Relaxed structures: Fm-3m TaC(100) on Fm-3m K2O(111)

5 cells of TaC(100) on 3 of K2O(111), with [001] along [10-1]; the film is strained by +4.4% and +0.5% in the plane and −0.5% along its normal. The learned potential PET-MAD placed the film on the substrate, for up to three pairs of terminations. DFT then relaxed up to 6 Å on each side of the interface, with the rest of the substrate held and the rest of the film rigid, and the same atoms of each slab alone.

The interface (30 C, 30 K, 15 O and 30 Ta atoms), relaxed in r2SCAN+rVV10:
105
Lattice="4.477 0 0 -2.2385 11.6317 0 0 0 44.8" pbc="T T F"
K 2.24 1.284 7.008
K 0.002 5.161 7.008
K 2.24 9.038 7.008
O 0 2.579 8.054
O 2.239 6.456 8.054
O 0 10.333 8.054
K 2.242 3.873 8.961
K 0.003 7.75 8.961
K -2.235 11.627 8.961
K -0.002 2.581 10.786
K 2.236 6.459 10.786
K -0.002 10.336 10.786
O 2.241 3.875 11.7
O 0.003 7.752 11.7
O -2.236 11.629 11.7
K 2.239 1.292 12.596
K 0 5.17 12.596
K 2.239 9.047 12.596
K 0 0 14.424
K 2.239 3.877 14.424
K 0 7.754 14.424
O 2.239 1.292 15.338
O 0 5.17 15.338
O 2.239 9.047 15.338
K 0 2.585 16.252
K 2.239 6.462 16.252
K 0 10.339 16.252
K 2.239 1.292 18.079
K 0 5.17 18.079
K 2.239 9.047 18.079
O -0.01 2.583 18.971
O 2.258 6.463 18.97
O -0.007 10.341 18.97
K 4.458 0.009 19.896
K 2.221 3.875 19.895
K 0.041 7.751 19.886
K -0.04 10.327 21.736
K -0.041 2.588 21.774
K 2.327 6.468 21.756
O 2.224 3.874 22.556
O 0.09 7.755 22.55
O 2.167 11.622 22.57
K 2.158 1.252 23.617
K 0.148 5.186 23.622
K 2.182 9.072 23.622
C 1.326 0.303 26.668
C 3.544 2.635 26.667
C 1.289 4.959 26.678
C -0.941 7.281 26.67
C 1.32 9.609 26.671
Ta 3.568 0.299 26.842
Ta 1.304 2.655 26.855
Ta 3.522 4.955 26.868
Ta 1.296 7.274 26.853
Ta -0.914 9.605 26.859
Ta 1.317 0.317 28.948
C 3.555 0.299 28.909
C 1.306 2.635 28.915
C -0.94 4.955 28.922
C 1.304 7.283 28.915
C -0.924 9.615 28.915
Ta 3.545 2.615 28.954
Ta 1.298 4.962 28.961
Ta -0.936 7.289 28.958
Ta 1.314 9.604 28.952
Ta 3.548 0.305 31.117
Ta 1.307 2.636 31.119
Ta -0.934 4.949 31.124
Ta 1.306 7.291 31.121
Ta -0.929 9.604 31.12
C 1.31 0.304 31.163
C 3.546 2.632 31.165
C 1.304 4.959 31.168
C -0.932 7.281 31.167
C 1.309 9.61 31.164
Ta 1.307 0.304 33.367
C 3.546 0.304 33.367
C 1.307 2.631 33.367
Ta 3.546 2.631 33.367
C -0.931 4.957 33.367
Ta 1.307 4.957 33.367
Ta -0.931 7.283 33.367
C 1.307 7.283 33.367
C -0.931 9.61 33.367
Ta 1.307 9.61 33.367
Ta 3.546 0.305 35.529
Ta 1.307 2.631 35.529
Ta -0.931 4.958 35.529
Ta 1.307 7.284 35.529
Ta -0.931 9.61 35.529
C 1.306 0.305 35.599
C 3.544 2.631 35.599
C 1.306 4.957 35.599
C -0.933 7.284 35.599
C 1.306 9.61 35.599
Ta 1.309 0.308 37.644
Ta 3.548 2.634 37.644
Ta 1.309 4.96 37.644
Ta -0.929 7.287 37.644
Ta 1.309 9.613 37.644
C 3.547 0.306 37.852
C 1.309 2.632 37.852
C -0.93 4.959 37.852
C 1.309 7.285 37.852
C -0.93 9.611 37.852

The strained slab of Fm-3m TaC(100) alone (30 C and 30 Ta atoms), relaxed in r2SCAN+rVV10:
60
Lattice="4.477 0 0 -2.2385 11.6317 0 0 0 25.6" pbc="T T F"
C 1.304 0.298 7.215
C 3.542 2.626 7.215
C 1.304 4.951 7.215
C -0.934 7.278 7.215
C 1.304 9.604 7.215
Ta 3.543 0.299 7.387
Ta 1.304 2.627 7.388
Ta -0.934 4.952 7.388
Ta 1.304 7.279 7.388
Ta -0.934 9.604 7.388
C 3.543 0.298 9.447
C 1.304 2.627 9.447
C -0.934 4.95 9.447
C 1.304 7.279 9.447
C -0.935 9.605 9.447
Ta 1.304 0.302 9.491
Ta 3.543 2.62 9.491
Ta 1.304 4.955 9.491
Ta -0.935 7.277 9.491
Ta 1.304 9.606 9.491
C 1.304 0.299 11.701
Ta 3.543 0.3 11.655
Ta 1.304 2.63 11.655
C 3.543 2.627 11.701
Ta -0.935 4.946 11.655
C 1.304 4.952 11.701
C -0.935 7.277 11.701
Ta 1.304 7.284 11.655
Ta -0.934 9.6 11.655
C 1.304 9.604 11.701
Ta 1.304 0.299 13.902
C 3.542 0.299 13.902
C 1.304 2.626 13.902
Ta 3.542 2.626 13.902
C -0.935 4.952 13.902
Ta 1.304 4.952 13.902
Ta -0.935 7.278 13.902
C 1.304 7.278 13.902
C -0.935 9.605 13.902
Ta 1.304 9.605 13.902
C 1.302 0.3 16.134
Ta 3.542 0.3 16.064
Ta 1.304 2.626 16.064
C 3.541 2.626 16.134
Ta -0.935 4.952 16.064
C 1.302 4.952 16.134
C -0.936 7.279 16.134
Ta 1.304 7.279 16.064
Ta -0.935 9.605 16.064
C 1.302 9.605 16.134
Ta 1.306 0.303 18.178
Ta 3.544 2.629 18.178
Ta 1.306 4.955 18.178
Ta -0.933 7.282 18.178
Ta 1.306 9.608 18.178
C 3.544 0.301 18.387
C 1.306 2.627 18.387
C -0.933 4.954 18.387
C 1.306 7.28 18.387
C -0.933 9.606 18.387
